Relaxed crystal structures

ZnSnO3 (R3c), relaxed in PBEsol:
{"group": "R3c", "cell": {"a": 5.278, "c": 14.01}, "sites": [["Zn", "6a", 0, 0, 0], ["Sn", "6a", 0, 0, 0.2176], ["O", "18b", 0.0351, 0.3594, 0.286]]}
